Relaxed structures: Fm-3m Cu(111) on P63/mmc AuSn(10-11)

15 cells of Cu(111) on 3 of AuSn(10-11), with [4-3-1] along [1-10-1]; the film is strained by +3.0% and +2.6% in the plane and −1.9% along its normal. The learned potential PET-MAD placed the film on the substrate, for up to three pairs of terminations. DFT then relaxed up to 6 Å on each side of the interface, with the rest of the substrate held and the rest of the film rigid, and the same atoms of each slab alone.

The interface (Au24Cu90Sn24), relaxed in r2SCAN+rVV10:
138
Lattice="-6.5014 -6.7296 0 6.5014 -6.7296 0 0 0 35.84" pbc="T T F"
Au -4.337 -8.034 6.582
Au -0.002 -8.034 6.582
Au 4.332 -8.034 6.582
Sn -4.335 -5.537 7.375
Sn 0 -5.537 7.375
Sn 4.334 -5.537 7.375
Au 0 -10.588 7.69
Au -2.167 -3.858 7.69
Au 2.168 -3.858 7.69
Sn -2.168 -8.804 8.026
Sn 2.166 -8.804 8.026
Sn -0.001 -2.074 8.026
Au -0.004 -12.919 9.278
Au -2.171 -6.189 9.278
Au 2.163 -6.189 9.278
Sn 0.001 -10.412 10.606
Sn -2.166 -3.682 10.606
Sn 2.168 -3.682 10.606
Au -2.167 -8.571 10.824
Au 2.167 -8.571 10.824
Au 0 -1.841 10.824
Sn -4.335 -6.712 11.056
Sn -0.001 -6.712 11.056
Sn 4.333 -6.712 11.056
Au -2.167 -10.917 12.38
Au 2.167 -10.917 12.38
Au 0 -4.187 12.38
Sn -0.006 -1.626 13.635
Sn 2.164 -8.351 13.661
Sn -2.17 -8.35 13.653
Au -4.351 -6.49 13.978
Au -0.007 -6.495 13.962
Au 4.349 -6.492 13.975
Sn -0.002 -11.352 14.197
Sn -2.17 -4.673 14.189
Sn 2.166 -4.695 14.189
Au -4.349 -8.914 15.374
Au 4.34 -8.888 15.404
Au -0.008 -8.821 15.454
Sn -4.452 -6.452 16.917
Sn 4.46 -6.429 16.932
Au -0.009 -11.198 17.015
Sn -0.04 -6.385 16.981
Au 2.212 -4.686 17.002
Au -2.237 -4.634 16.999
Sn -2.237 -9.262 17.119
Sn 2.204 -9.286 17.13
Sn 0.01 -2.477 17.111
Cu -5.32 -7.878 19.224
Cu -0.136 -7.907 19.237
Cu 5.058 -7.893 19.219
Cu -0.136 -12.428 19.268
Cu -1.393 -10.183 19.339
Cu 1.136 -10.167 19.325
Cu -2.741 -7.864 19.265
Cu 2.465 -7.865 19.282
Cu -1.432 -5.667 19.274
Cu -3.992 -5.614 19.305
Cu 1.176 -5.649 19.274
Cu 3.716 -5.623 19.284
Cu -2.736 -3.39 19.296
Cu 2.471 -3.381 19.281
Cu -0.148 -3.453 19.395
Cu -1.436 -11.668 21.295
Cu 1.16 -11.663 21.292
Cu -2.733 -9.401 21.285
Cu -0.132 -9.389 21.303
Cu 2.46 -9.403 21.291
Cu -4.038 -7.163 21.265
Cu -1.436 -7.165 21.274
Cu 1.161 -7.161 21.272
Cu 3.77 -7.16 21.263
Cu -2.721 -4.913 21.289
Cu -0.134 -4.935 21.316
Cu 2.456 -4.911 21.282
Cu -1.455 -2.654 21.301
Cu 1.184 -2.658 21.294
Cu -0.134 -0.444 21.269
Cu -0.136 -10.909 23.288
Cu 2.464 -10.905 23.282
Cu -4.033 -8.652 23.283
Cu -1.436 -8.656 23.285
Cu 1.163 -8.653 23.286
Cu 3.762 -8.651 23.285
Cu -5.338 -6.424 23.282
Cu -2.736 -6.417 23.276
Cu -0.137 -6.427 23.293
Cu 2.465 -6.416 23.272
Cu 5.068 -6.426 23.285
Cu -1.437 -4.173 23.293
Cu 1.168 -4.173 23.29
Cu 3.765 -4.175 23.282
Cu -0.135 -1.928 23.283
Cu -0.136 -12.408 25.286
Cu -1.436 -10.165 25.286
Cu 1.165 -10.165 25.286
Cu -5.337 -7.922 25.286
Cu -2.736 -7.922 25.286
Cu -0.136 -7.922 25.286
Cu 2.465 -7.922 25.286
Cu 5.066 -7.922 25.286
Cu -4.037 -5.679 25.286
Cu -1.436 -5.679 25.286
Cu 1.165 -5.679 25.286
Cu 3.765 -5.679 25.286
Cu -2.736 -3.435 25.286
Cu -0.136 -3.435 25.286
Cu 2.465 -3.435 25.286
Cu -1.44 -11.657 27.284
Cu 1.161 -11.657 27.284
Cu -2.74 -9.414 27.284
Cu -0.139 -9.414 27.284
Cu 2.461 -9.414 27.284
Cu -4.04 -7.171 27.284
Cu -1.44 -7.171 27.284
Cu 1.161 -7.171 27.284
Cu 3.761 -7.171 27.284
Cu -2.74 -4.928 27.284
Cu -0.139 -4.928 27.284
Cu 2.461 -4.928 27.284
Cu -1.44 -2.684 27.284
Cu 1.161 -2.684 27.284
Cu -0.139 -0.441 27.284
Cu -0.139 -10.913 29.268
Cu -4.04 -8.67 29.268
Cu -1.439 -8.67 29.268
Cu 1.162 -8.67 29.268
Cu 3.762 -8.67 29.268
Cu -5.34 -6.427 29.268
Cu -2.739 -6.427 29.268
Cu -0.139 -6.427 29.268
Cu 2.462 -6.427 29.268
Cu 5.062 -6.427 29.268
Cu -4.04 -4.184 29.268
Cu -1.439 -4.184 29.268
Cu 1.162 -4.184 29.268
Cu 3.762 -4.184 29.268
Cu -0.139 -1.94 29.268

The strained slab of Fm-3m Cu(111) alone (Cu90), relaxed in r2SCAN+rVV10:
90
Lattice="-6.5014 -6.7296 0 6.5014 -6.7296 0 0 0 23.04" pbc="T T F"
Cu -0.138 -12.391 6.539
Cu -1.437 -10.146 6.539
Cu 1.161 -10.146 6.539
Cu -5.339 -7.903 6.539
Cu -2.738 -7.903 6.539
Cu -0.137 -7.902 6.54
Cu 2.462 -7.903 6.54
Cu 5.064 -7.903 6.539
Cu -4.038 -5.659 6.539
Cu -1.437 -5.659 6.54
Cu 1.163 -5.66 6.54
Cu 3.762 -5.66 6.54
Cu -2.739 -3.417 6.539
Cu -0.138 -3.417 6.539
Cu 2.463 -3.416 6.539
Cu -1.438 -11.645 8.524
Cu 1.162 -11.646 8.523
Cu -2.737 -9.402 8.523
Cu -0.138 -9.402 8.524
Cu 2.462 -9.403 8.523
Cu -4.039 -7.159 8.524
Cu -1.438 -7.159 8.525
Cu 1.163 -7.159 8.525
Cu 3.764 -7.159 8.524
Cu -2.738 -4.915 8.524
Cu -0.137 -4.916 8.524
Cu 2.462 -4.914 8.524
Cu -1.438 -2.673 8.524
Cu 1.162 -2.672 8.524
Cu -0.138 -0.43 8.525
Cu -0.138 -10.9 10.521
Cu 2.463 -10.9 10.521
Cu -4.038 -8.657 10.522
Cu -1.439 -8.657 10.522
Cu 1.163 -8.657 10.523
Cu 3.763 -8.656 10.522
Cu -5.339 -6.413 10.522
Cu -2.739 -6.413 10.522
Cu -0.138 -6.414 10.522
Cu 2.463 -6.413 10.522
Cu 5.063 -6.413 10.522
Cu -1.438 -4.17 10.522
Cu 1.163 -4.17 10.522
Cu 3.763 -4.17 10.521
Cu -0.138 -1.928 10.522
Cu -0.137 -12.399 12.518
Cu -1.438 -10.155 12.518
Cu 1.163 -10.155 12.518
Cu -5.339 -7.912 12.518
Cu -2.738 -7.912 12.518
Cu -0.137 -7.912 12.518
Cu 2.463 -7.912 12.518
Cu 5.064 -7.912 12.518
Cu -4.038 -5.669 12.518
Cu -1.438 -5.669 12.518
Cu 1.163 -5.669 12.518
Cu 3.763 -5.669 12.518
Cu -2.738 -3.426 12.518
Cu -0.137 -3.426 12.518
Cu 2.463 -3.426 12.518
Cu -1.442 -11.648 14.517
Cu 1.159 -11.648 14.517
Cu -2.742 -9.404 14.517
Cu -0.141 -9.404 14.517
Cu 2.459 -9.404 14.517
Cu -4.042 -7.161 14.517
Cu -1.442 -7.161 14.517
Cu 1.159 -7.161 14.517
Cu 3.76 -7.161 14.517
Cu -2.742 -4.918 14.517
Cu -0.141 -4.918 14.517
Cu 2.459 -4.918 14.517
Cu -1.442 -2.675 14.517
Cu 1.159 -2.675 14.517
Cu -0.141 -0.431 14.517
Cu -0.141 -10.903 16.501
Cu 2.46 -10.903 16.501
Cu -4.041 -8.66 16.501
Cu -1.441 -8.66 16.501
Cu 1.16 -8.66 16.501
Cu 3.76 -8.66 16.501
Cu -5.342 -6.417 16.501
Cu -2.741 -6.417 16.501
Cu -0.14 -6.417 16.501
Cu 2.46 -6.417 16.501
Cu 5.061 -6.417 16.501
Cu -1.441 -4.174 16.501
Cu 1.16 -4.174 16.501
Cu 3.76 -4.174 16.501
Cu -0.141 -1.931 16.501

The interface (Au24Cu90Sn24), relaxed in r2SCAN+rVV10:
138
Lattice="-6.5014 -6.7296 0 6.5014 -6.7296 0 0 0 35.84" pbc="T T F"
Sn -4.331 -5.435 6.688
Sn 0.004 -5.435 6.688
Sn 4.338 -5.435 6.688
Au 0.009 -10.283 6.995
Au -2.158 -3.554 6.995
Au 2.176 -3.554 6.995
Sn -2.158 -8.651 7.065
Sn 2.177 -8.651 7.065
Sn 0.009 -1.921 7.065
Au 0.001 -12.888 8.412
Au -2.167 -6.159 8.412
Au 2.168 -6.159 8.412
Sn 0.002 -10.399 9.793
Sn -2.165 -3.669 9.793
Sn 2.17 -3.669 9.793
Au -2.166 -8.562 9.976
Au 2.168 -8.562 9.976
Au 0.001 -1.832 9.976
Sn -4.332 -6.694 10.187
Sn 0.002 -6.694 10.187
Sn 4.337 -6.694 10.187
Au -2.167 -10.917 11.561
Au 2.167 -10.917 11.561
Au 0 -4.187 11.561
Sn -2.154 -8.418 12.896
Sn 2.149 -8.425 12.925
Sn -0.002 -1.686 12.876
Au 4.345 -6.609 13.02
Au -4.328 -6.545 13.041
Au -0.016 -6.607 13.05
Sn 2.162 -4.716 13.279
Sn -0.022 -11.385 13.413
Sn -2.137 -4.658 13.414
Au 4.342 -8.915 14.747
Au -4.347 -8.799 14.681
Au -0.016 -8.971 14.801
Sn -0.043 -6.269 15.818
Sn 4.404 -6.216 15.769
Sn -4.37 -6.006 15.764
Au 2.202 -4.454 16.044
Au -2.117 -4.34 16.532
Au -0.054 -11.085 16.73
Sn -2.277 -9.546 16.746
Sn 2.175 -9.468 16.795
Sn 0.141 -2.896 16.763
Au 0.058 -0.332 17.144
Au -2.289 -6.976 17.179
Au 2.207 -6.853 17.244
Cu 2.261 -3.815 18.979
Cu -1.611 -10.467 19.146
Cu 0.986 -10.47 19.134
Cu -0.362 -8.17 19.091
Cu 4.889 -8.181 19.098
Cu -4.232 -6.045 19.087
Cu -2.937 -3.747 19.092
Cu -2.965 -8.327 19.217
Cu 0.903 -5.956 19.232
Cu 3.623 -5.97 19.211
Cu -0.352 -3.732 19.179
Cu 0.996 -1.574 19.188
Cu -0.341 -12.599 19.276
Cu 2.269 -8.306 19.278
Cu -1.604 -5.876 19.285
Cu -2.955 -9.77 21.148
Cu -0.321 -9.711 21.129
Cu -1.656 -2.98 21.132
Cu 0.998 -3.024 21.147
Cu 1.004 -11.963 21.175
Cu 2.272 -9.759 21.188
Cu -4.236 -7.483 21.158
Cu -1.635 -7.49 21.16
Cu 0.944 -7.489 21.175
Cu 3.59 -7.486 21.174
Cu -2.968 -5.231 21.167
Cu -0.328 -5.205 21.219
Cu 2.27 -5.239 21.155
Cu 4.865 -5.213 21.207
Cu -0.329 -0.755 21.153
Cu -1.637 -8.992 23.148
Cu -0.329 -2.26 23.144
Cu -0.324 -11.214 23.164
Cu -4.232 -8.98 23.159
Cu 0.964 -8.984 23.166
Cu 3.571 -8.979 23.168
Cu -5.539 -6.741 23.163
Cu -2.933 -6.738 23.162
Cu -0.342 -6.739 23.176
Cu 2.266 -6.74 23.156
Cu 4.874 -6.741 23.172
Cu -4.234 -4.497 23.188
Cu -1.649 -4.481 23.167
Cu 0.978 -4.491 23.179
Cu 3.56 -4.497 23.178
Cu -0.334 -12.724 25.167
Cu -1.634 -10.481 25.167
Cu 0.966 -10.481 25.167
Cu -2.934 -8.238 25.167
Cu -0.334 -8.238 25.167
Cu 2.267 -8.238 25.167
Cu 4.867 -8.238 25.167
Cu -4.235 -5.995 25.167
Cu -1.634 -5.995 25.167
Cu 0.966 -5.995 25.167
Cu 3.567 -5.995 25.167
Cu -2.934 -3.752 25.167
Cu -0.334 -3.752 25.167
Cu 2.267 -3.752 25.167
Cu 0.966 -1.508 25.167
Cu 0.963 -11.973 27.165
Cu -2.938 -9.73 27.165
Cu -0.338 -9.73 27.165
Cu 2.263 -9.73 27.165
Cu -4.239 -7.487 27.165
Cu -1.638 -7.487 27.165
Cu 0.963 -7.487 27.165
Cu 3.563 -7.487 27.165
Cu -2.938 -5.244 27.165
Cu -0.338 -5.244 27.165
Cu 2.263 -5.244 27.165
Cu 4.864 -5.244 27.165
Cu -1.638 -3.001 27.165
Cu 0.963 -3.001 27.165
Cu -0.338 -0.757 27.165
Cu -0.337 -11.229 29.15
Cu -4.238 -8.986 29.15
Cu -1.637 -8.986 29.15
Cu 0.963 -8.986 29.15
Cu 3.564 -8.986 29.15
Cu -5.538 -6.743 29.15
Cu -2.937 -6.743 29.15
Cu -0.337 -6.743 29.15
Cu 2.264 -6.743 29.15
Cu 4.864 -6.743 29.15
Cu -4.238 -4.5 29.15
Cu -1.637 -4.5 29.15
Cu 0.963 -4.5 29.15
Cu 3.564 -4.5 29.15
Cu -0.337 -2.256 29.15
